Relaxed structures: P63/mmc Ti2AlN(0001) on P4/mmm Sr2Nb5O9(001)

16 cells of Ti2AlN(0001) on 7 of Sr2Nb5O9(001), with [11-20] along [110]; the film is strained by −0.6% and −1.6% in the plane and +0.7% along its normal. The learned potential PET-MAD placed the film on the substrate, for up to three pairs of terminations. DFT then relaxed up to 6 Å on each side of the interface, with the rest of the substrate held and the rest of the film rigid, and the same atoms of each slab alone.

The interface (32 Al, 32 N, 35 Nb, 63 O, 14 Sr and 64 Ti atoms), relaxed in r2SCAN+rVV10:
240
Lattice="4.14 4.14 0 -16.5601 12.4201 0 0 0 38.4" pbc="T T F"
O -2.095 2.054 7.418
O 2.045 2.054 7.418
O -6.235 6.194 7.418
O -2.095 6.194 7.418
O -10.375 10.334 7.418
O -6.235 10.334 7.418
O -10.375 14.474 7.418
Sr -4.123 4.144 7.755
Sr 0.017 4.144 7.755
Sr -8.263 8.284 7.755
Sr -4.123 8.284 7.755
Sr -16.543 12.424 7.755
Sr -12.403 12.424 7.755
Sr -8.263 12.424 7.755
Nb -2.069 2.069 9.368
O -0.003 2.071 9.365
Nb 2.071 2.069 9.368
O -2.065 4.136 9.365
O 2.075 4.136 9.365
Nb -6.209 6.209 9.368
O -4.143 6.211 9.365
Nb -2.069 6.209 9.368
O -0.003 6.211 9.365
O -10.345 8.276 9.365
O -6.205 8.276 9.365
O -2.065 8.276 9.365
Nb -10.349 10.349 9.368
Nb -6.209 10.349 9.368
O -12.423 10.351 9.365
O -8.283 10.351 9.365
O -4.143 10.351 9.365
O -14.485 12.416 9.365
O -10.345 12.416 9.365
O -12.423 14.491 9.365
Nb -10.349 14.489 9.368
O -2.079 2.063 11.322
O 2.061 2.064 11.322
O -6.219 6.204 11.322
O -2.079 6.204 11.322
O -10.359 10.344 11.322
O -6.219 10.344 11.322
O -10.359 14.484 11.322
Sr 0.005 0.003 11.55
Sr -4.135 4.143 11.55
Sr 0.005 4.143 11.55
Sr -8.275 8.284 11.55
Sr -4.135 8.284 11.55
Sr -12.415 12.424 11.55
Sr -8.275 12.424 11.55
O -2.08 4.147 13.249
O -0.011 6.218 13.248
O -10.345 8.27 13.235
O -8.274 10.343 13.235
O -12.42 10.35 13.249
O -14.493 12.419 13.201
O -10.352 12.416 13.249
O -12.423 14.491 13.201
O -0.006 2.077 13.253
O 2.061 4.142 13.252
O -4.144 6.212 13.336
O -2.075 8.28 13.336
Nb -2.077 2.073 13.426
Nb 2.063 2.073 13.399
O -6.203 8.268 13.375
Nb -10.352 10.348 13.412
O -4.132 10.339 13.375
Nb -10.347 14.483 13.398
Nb -6.203 6.199 13.507
Nb -2.082 6.218 13.457
Nb -6.202 10.338 13.457
Nb -14.493 12.417 15.312
O -12.425 12.422 15.331
O -8.296 12.433 15.334
Nb -12.419 14.49 15.312
O -12.419 16.556 15.34
Nb 0.007 2.064 15.381
Nb -2.069 4.129 15.374
O 0.007 4.13 15.383
Nb 2.074 4.131 15.381
Nb 0.009 6.206 15.373
Nb -10.354 8.284 15.356
O -8.292 8.29 15.415
Nb -12.436 10.354 15.377
Nb -8.286 10.352 15.356
Nb -10.357 12.434 15.377
O -4.134 4.13 15.467
Nb -8.27 6.211 15.524
Nb -4.179 6.208 15.5
Nb -6.214 8.267 15.526
O -4.134 8.271 15.506
Nb -2.071 8.316 15.501
Nb -1.996 1.993 17.321
Nb -10.4 10.397 17.34
Nb -10.39 14.526 17.31
Nb -6.363 10.5 17.424
O -14.506 12.399 17.438
Nb -14.416 14.412 17.351
O -12.402 14.506 17.438
O -1.976 4.028 17.5
Nb -1.937 6.074 17.544
O 0.109 6.114 17.5
Nb -6.196 6.194 17.461
O -10.479 8.371 17.469
O -8.374 10.479 17.469
O 0.059 2.003 17.584
O 2.134 4.077 17.584
O -12.473 10.423 17.607
O -10.426 12.47 17.607
O -4.112 6.081 17.715
O -1.943 8.249 17.716
O -6.262 8.348 18.086
O -4.21 10.401 18.09
Ti -4.46 4.462 19.416
Ti -0.804 0.806 19.491
Ti -1.59 3.722 19.539
Ti 0.418 5.731 19.539
Ti -10.67 8.624 19.55
Ti -11.519 11.519 19.502
Ti -14.416 12.391 19.517
Ti -12.391 14.416 19.518
Ti 1.273 2.868 19.596
Ti -7.853 7.852 19.558
Ti -8.624 10.669 19.55
Ti -9.476 13.617 19.557
Ti -5.068 7.166 19.659
Ti -3.027 9.208 19.659
Ti -5.77 9.911 19.731
Ti -2.309 6.45 19.932
N -11.936 16.076 20.649
N -0.35 2.388 20.704
N -3.171 3.172 20.723
N 1.753 4.491 20.704
N -13.208 11.133 20.681
N -8.238 12.378 20.682
N -11.133 13.208 20.681
N -6.728 6.728 20.832
N -9.541 7.484 20.783
N -7.484 9.541 20.783
N -10.336 10.337 20.765
N -14.021 14.021 20.776
N -1.084 5.224 20.903
N -3.959 5.946 20.863
N -1.805 8.1 20.863
N -4.63 8.77 20.895
Ti 0.9 1.145 21.881
Ti -1.943 1.944 21.893
Ti 2.997 3.241 21.882
Ti 0.144 3.997 21.931
Ti -9.139 9.139 21.933
Ti -11.994 9.917 21.883
Ti -7.072 11.213 21.923
Ti -9.917 11.994 21.883
Ti -12.77 12.77 21.877
Ti -10.715 14.855 21.86
Ti -2.741 4.745 21.991
Ti -5.555 5.556 22.005
Ti -8.367 6.321 21.996
Ti -0.604 6.881 21.991
Ti -3.477 7.618 22.041
Ti -6.32 8.368 21.996
Al -0.712 0.712 24.19
Al 1.358 2.782 24.19
Al -1.488 3.558 24.19
Al -4.335 4.335 24.19
Al 0.582 5.628 24.19
Al -2.265 6.405 24.19
Al -5.111 7.181 24.19
Al -7.957 7.957 24.19
Al -10.803 8.733 24.19
Al -3.041 9.251 24.19
Al -5.887 10.027 24.19
Al -8.733 10.803 24.19
Al -11.58 11.58 24.19
Al -14.426 12.356 24.19
Al -9.51 13.65 24.19
Al -12.356 14.426 24.19
Ti 0.928 1.142 26.404
Ti -1.918 1.919 26.404
Ti 2.998 3.213 26.404
Ti 0.152 3.989 26.404
Ti -2.694 4.765 26.404
Ti -5.54 5.541 26.404
Ti -8.387 6.317 26.404
Ti -0.624 6.835 26.404
Ti -3.47 7.611 26.404
Ti -6.317 8.387 26.404
Ti -9.163 9.164 26.404
Ti -12.009 9.94 26.404
Ti -7.093 11.234 26.404
Ti -9.939 12.01 26.404
Ti -12.785 12.786 26.404
Ti -10.715 14.856 26.404
N -0.277 2.349 27.58
N -3.123 3.126 27.58
N 1.793 4.42 27.58
N -1.053 5.196 27.58
N -3.899 5.972 27.58
N -6.746 6.748 27.58
N -9.592 7.524 27.58
N -1.829 8.042 27.58
N -4.676 8.818 27.58
N -7.522 9.595 27.58
N -10.368 10.371 27.58
N -13.215 11.147 27.58
N -8.298 12.441 27.58
N -11.145 13.217 27.58
N -13.991 13.993 27.58
N -11.921 16.063 27.58
Ti -0.706 0.708 28.759
Ti 1.364 2.778 28.759
Ti -1.482 3.554 28.759
Ti -4.329 4.331 28.759
Ti 0.588 5.624 28.759
Ti -2.259 6.401 28.759
Ti -5.105 7.177 28.759
Ti -7.951 7.953 28.759
Ti -10.797 8.729 28.759
Ti -3.035 9.247 28.759
Ti -5.881 10.023 28.759
Ti -8.727 10.799 28.759
Ti -11.573 11.575 28.759
Ti -14.42 12.352 28.759
Ti -9.504 13.646 28.759
Ti -12.35 14.422 28.759
Al 0.937 1.137 30.995
Al -1.909 1.913 30.995
Al 3.008 3.207 30.995
Al 0.161 3.983 30.995
Al -2.685 4.759 30.995
Al -5.531 5.536 30.995
Al -8.378 6.312 30.995
Al -0.615 6.829 30.995
Al -3.461 7.606 30.995
Al -6.308 8.382 30.995
Al -9.154 9.158 30.995
Al -12 9.934 30.995
Al -7.084 11.228 30.995
Al -9.93 12.004 30.995
Al -12.776 12.781 30.995
Al -10.706 14.851 30.995

The strained slab of P63/mmc Ti2AlN(0001) alone (32 Al, 32 N and 64 Ti atoms), relaxed in r2SCAN+rVV10:
128
Lattice="4.14 4.14 0 -16.5601 12.4201 0 0 0 25.6" pbc="T T F"
Ti -0.598 0.602 7.112
Ti 1.472 2.672 7.112
Ti -1.374 3.448 7.112
Ti -4.22 4.224 7.112
Ti 0.696 5.518 7.112
Ti -2.15 6.294 7.112
Ti -4.997 7.07 7.112
Ti -7.843 7.847 7.112
Ti -10.689 8.623 7.112
Ti -2.927 9.14 7.112
Ti -5.773 9.917 7.112
Ti -8.619 10.693 7.112
Ti -11.465 11.469 7.112
Ti -14.312 12.245 7.112
Ti -9.395 13.539 7.112
Ti -12.242 14.315 7.112
N -0.168 2.241 8.26
N -3.015 3.017 8.26
N 1.902 4.311 8.26
N -0.945 5.087 8.26
N -3.791 5.863 8.26
N -6.637 6.64 8.26
N -9.483 7.416 8.26
N -1.721 7.933 8.26
N -4.567 8.71 8.26
N -7.413 9.486 8.26
N -10.26 10.262 8.26
N -13.106 11.038 8.26
N -8.19 12.332 8.26
N -11.036 13.108 8.26
N -13.882 13.885 8.26
N -11.812 15.955 8.26
Ti -1.808 1.81 9.433
Ti 0.262 3.88 9.433
Ti -2.585 4.656 9.433
Ti -5.431 5.432 9.433
Ti -8.277 6.208 9.433
Ti -0.514 6.726 9.433
Ti -3.361 7.502 9.433
Ti -6.207 8.278 9.433
Ti -9.053 9.055 9.433
Ti -11.899 9.831 9.433
Ti -6.983 11.125 9.433
Ti -9.83 11.901 9.433
Ti -12.676 12.677 9.433
Ti -15.522 13.454 9.433
Ti -10.606 14.747 9.433
Ti -13.452 15.524 9.433
Al -0.604 0.606 11.683
Al 1.466 2.676 11.683
Al -1.38 3.453 11.683
Al -4.226 4.229 11.683
Al 0.69 5.523 11.683
Al -2.156 6.299 11.683
Al -5.003 7.075 11.683
Al -7.849 7.851 11.683
Al -10.695 8.628 11.683
Al -2.933 9.145 11.683
Al -5.779 9.921 11.683
Al -8.625 10.698 11.683
Al -11.471 11.474 11.683
Al -14.318 12.25 11.683
Al -9.401 13.544 11.683
Al -12.248 14.32 11.683
Ti 1.037 1.037 13.897
Ti -1.81 1.813 13.897
Ti 3.107 3.107 13.897
Ti 0.26 3.883 13.897
Ti -2.586 4.659 13.897
Ti -5.432 5.435 13.897
Ti -8.278 6.212 13.897
Ti -0.516 6.729 13.897
Ti -3.362 7.506 13.897
Ti -6.208 8.282 13.897
Ti -9.055 9.058 13.897
Ti -11.901 9.834 13.897
Ti -6.985 11.128 13.897
Ti -9.831 11.904 13.897
Ti -12.677 12.681 13.897
Ti -10.607 14.751 13.897
N -0.169 2.244 15.074
N -3.015 3.02 15.074
N 1.901 4.314 15.074
N -0.945 5.09 15.074
N -3.791 5.866 15.074
N -6.637 6.642 15.074
N -9.484 7.419 15.074
N -1.721 7.936 15.074
N -4.567 8.712 15.074
N -7.414 9.489 15.074
N -10.26 10.265 15.074
N -13.106 11.041 15.074
N -8.19 12.335 15.074
N -11.036 13.111 15.074
N -13.882 13.888 15.074
N -11.812 15.958 15.074
Ti -0.598 0.602 16.253
Ti 1.472 2.672 16.253
Ti -1.374 3.448 16.253
Ti -4.22 4.225 16.253
Ti 0.696 5.518 16.253
Ti -2.15 6.295 16.253
Ti -4.996 7.071 16.253
Ti -7.843 7.847 16.253
Ti -10.689 8.623 16.253
Ti -2.926 9.141 16.253
Ti -5.773 9.917 16.253
Ti -8.619 10.694 16.253
Ti -11.465 11.47 16.253
Ti -14.312 12.246 16.253
Ti -9.395 13.54 16.253
Ti -12.242 14.316 16.253
Al -1.801 1.807 18.489
Al 0.269 3.877 18.489
Al -2.577 4.654 18.489
Al -5.423 5.43 18.489
Al -8.269 6.206 18.489
Al -0.507 6.724 18.489
Al -3.353 7.5 18.489
Al -6.199 8.276 18.489
Al -9.046 9.052 18.489
Al -11.892 9.829 18.489
Al -6.976 11.122 18.489
Al -9.822 11.899 18.489
Al -12.668 12.675 18.489
Al -15.514 13.451 18.489
Al -10.598 14.745 18.489
Al -13.444 15.521 18.489

The interface (32 Al, 32 N, 35 Nb, 63 O, 14 Sr and 64 Ti atoms), relaxed in r2SCAN+rVV10:
240
Lattice="4.14 4.14 0 -16.5601 12.4201 0 0 0 38.4" pbc="T T F"
O 0.001 2.073 7.304
O -2.075 4.143 7.301
O 2.065 4.143 7.301
O -8.279 6.213 7.304
O -4.139 6.213 7.304
O 0.001 6.213 7.304
O -10.355 8.283 7.301
O -6.215 8.283 7.301
O -2.075 8.283 7.301
O -12.419 10.353 7.304
O -8.279 10.353 7.304
O -14.495 12.423 7.301
O -10.355 12.423 7.301
O -12.419 14.493 7.304
Nb -2.065 2.077 7.422
Nb 2.075 2.077 7.422
Nb -6.205 6.217 7.422
Nb -2.065 6.217 7.422
Nb -10.345 10.357 7.422
Nb -6.205 10.357 7.422
Nb -10.345 14.497 7.422
Nb 0.001 2.069 9.361
Nb -2.068 4.134 9.362
Nb 2.073 4.134 9.362
Nb -8.279 6.209 9.361
Nb -4.139 6.209 9.361
Nb 0.001 6.209 9.361
Nb -10.348 8.274 9.362
Nb -6.208 8.274 9.362
Nb -2.068 8.274 9.362
Nb -12.419 10.349 9.361
Nb -8.279 10.349 9.361
Nb -14.488 12.414 9.362
Nb -10.348 12.414 9.362
Nb -12.419 14.489 9.361
O 0.001 -0.001 9.485
O -4.139 4.139 9.485
O 0.001 4.139 9.485
O -8.279 8.279 9.485
O -4.139 8.279 9.485
O -12.419 12.419 9.485
O -8.279 12.419 9.485
Nb -2.068 2.071 11.402
Nb 2.072 2.071 11.402
Nb -6.208 6.211 11.402
Nb -2.068 6.211 11.402
Nb -10.348 10.351 11.402
Nb -6.208 10.351 11.402
Nb -10.348 14.491 11.402
O 0 2.07 11.551
O -2.07 4.14 11.551
O 2.07 4.14 11.551
O -8.28 6.21 11.551
O -4.14 6.21 11.551
O 0 6.21 11.551
O -10.35 8.28 11.551
O -6.21 8.28 11.551
O -2.07 8.28 11.551
O -12.42 10.35 11.551
O -8.28 10.35 11.551
O -14.49 12.42 11.551
O -10.35 12.42 11.551
O -12.42 14.49 11.551
Sr -8.293 8.268 13.237
Sr -4.128 8.288 13.247
Sr -8.272 12.432 13.248
Sr -4.141 4.13 13.254
Sr 0.007 4.137 13.261
Sr -16.556 12.418 13.265
Sr -12.428 12.415 13.261
O -2.055 2.004 13.547
O 2.001 2.083 13.542
O -6.334 6.134 13.463
O -2.044 6.313 13.477
O -10.429 10.223 13.461
O -6.129 10.429 13.46
O -10.246 14.515 13.473
O -4.204 6.232 15.209
O -6.245 8.278 15.188
O -8.279 10.302 15.183
O -10.316 12.35 15.199
O -12.38 14.428 15.246
O -2.109 4.177 15.256
Nb -6.243 6.236 15.383
Nb -2.137 6.219 15.403
Nb -10.319 10.312 15.383
Nb -6.246 10.31 15.381
Nb -10.332 14.407 15.402
Nb -2.087 2.086 15.509
O -0.064 6.218 15.488
O -10.362 8.238 15.498
O -2.126 8.311 15.5
O -12.385 10.29 15.499
O -4.178 10.339 15.501
O -14.472 12.345 15.483
Nb -14.463 14.456 15.508
O 0.022 2.042 15.619
O 2.063 4.154 15.614
Sr -4.173 4.207 16.897
Sr -8.276 8.276 16.939
Sr -4.216 8.253 16.942
Sr -12.35 12.366 16.921
Sr -0.124 4.165 16.962
Sr -8.291 12.333 16.952
Sr -12.365 16.398 16.971
O -2.546 6.104 17.401
O -6.066 6.575 17.38
O -6.527 10.041 17.37
O -9.989 10.498 17.371
O -10.463 14.007 17.384
O -2.2 2.597 17.48
O -13.969 14.368 17.464
Ti -6.067 6.845 19.428
Ti -6.739 9.867 19.435
Ti -9.755 10.551 19.428
Ti -2.405 3.189 19.497
Ti -3.067 6.17 19.474
Ti -10.451 13.524 19.479
Ti -13.402 14.225 19.513
Ti 0.441 2.558 19.857
Ti -5.241 4.064 19.863
Ti 2.488 4.605 19.86
Ti -0.312 5.361 19.888
Ti -8.882 7.716 19.875
Ti -3.942 9.006 19.881
Ti -12.529 11.368 19.871
Ti -15.388 12.125 19.895
Ti -7.602 12.652 19.882
N -1.992 4.938 20.841
N -4.807 5.739 20.817
N -5.621 8.566 20.817
N -8.446 9.385 20.823
N -9.268 12.209 20.84
N -1.215 2.119 20.92
N -7.64 6.521 20.919
N 0.112 7.032 20.945
N -2.761 7.765 20.926
N -11.285 10.159 20.911
N -14.166 10.897 20.921
N -6.397 11.405 20.912
N -12.086 13.016 20.863
N -14.919 13.761 20.941
N 0.852 4.179 21.019
N -12.881 15.817 20.959
Ti -3.593 4.55 22.018
Ti -4.425 7.336 22.006
Ti -7.21 8.176 22.003
Ti -8.05 10.968 22.004
Ti -10.846 11.797 22.013
Ti -11.665 14.595 22.049
Ti -0.013 0.913 22.133
Ti 2.071 2.963 22.113
Ti -0.822 3.744 22.093
Ti -6.453 5.324 22.068
Ti 1.297 5.843 22.113
Ti -1.578 6.587 22.082
Ti -10.087 8.959 22.063
Ti -5.202 10.212 22.065
Ti -13.714 12.577 22.081
Ti -8.833 13.843 22.072
Al 0.419 2.55 24.317
Al -2.428 3.326 24.317
Al -5.274 4.103 24.317
Al 2.489 4.62 24.317
Al -0.358 5.397 24.317
Al -3.204 6.173 24.317
Al -6.05 6.949 24.317
Al -8.897 7.725 24.317
Al -3.98 9.019 24.317
Al -6.827 9.795 24.317
Al -9.673 10.572 24.317
Al -12.519 11.348 24.317
Al -15.365 12.124 24.317
Al -7.603 12.642 24.317
Al -10.449 13.418 24.317
Al -13.295 14.194 24.317
Ti -0.011 0.911 26.531
Ti 2.059 2.981 26.531
Ti -0.787 3.757 26.531
Ti -3.633 4.533 26.531
Ti -6.48 5.31 26.531
Ti 1.283 5.827 26.531
Ti -1.563 6.603 26.531
Ti -4.41 7.38 26.531
Ti -7.256 8.156 26.531
Ti -10.102 8.932 26.531
Ti -5.186 10.226 26.531
Ti -8.032 11.002 26.531
Ti -10.878 11.778 26.531
Ti -13.725 12.555 26.531
Ti -8.808 13.848 26.531
Ti -11.655 14.625 26.531
N -1.216 2.118 27.708
N 0.854 4.188 27.708
N -1.993 4.964 27.708
N -4.839 5.74 27.708
N -7.685 6.516 27.708
N 0.078 7.034 27.708
N -2.769 7.81 27.708
N -5.615 8.587 27.708
N -8.461 9.363 27.708
N -11.307 10.139 27.708
N -14.154 10.915 27.708
N -6.391 11.433 27.708
N -9.238 12.209 27.708
N -12.084 12.985 27.708
N -14.93 13.762 27.708
N -12.86 15.832 27.708
Ti 0.425 2.546 28.887
Ti -2.422 3.323 28.887
Ti -5.268 4.099 28.887
Ti 2.495 4.616 28.887
Ti -0.352 5.393 28.887
Ti -3.198 6.169 28.887
Ti -6.044 6.945 28.887
Ti -8.89 7.721 28.887
Ti -3.974 9.015 28.887
Ti -6.82 9.791 28.887
Ti -9.667 10.568 28.887
Ti -12.513 11.344 28.887
Ti -15.359 12.12 28.887
Ti -7.597 12.638 28.887
Ti -10.443 13.414 28.887
Ti -13.289 14.19 28.887
Al -0.002 0.905 31.123
Al 2.068 2.975 31.123
Al -0.778 3.751 31.123
Al -3.624 4.528 31.123
Al -6.471 5.304 31.123
Al 1.292 5.821 31.123
Al -1.554 6.598 31.123
Al -4.401 7.374 31.123
Al -7.247 8.15 31.123
Al -10.093 8.926 31.123
Al -5.177 10.22 31.123
Al -8.023 10.996 31.123
Al -10.869 11.773 31.123
Al -13.716 12.549 31.123
Al -8.799 13.843 31.123
Al -11.646 14.619 31.123
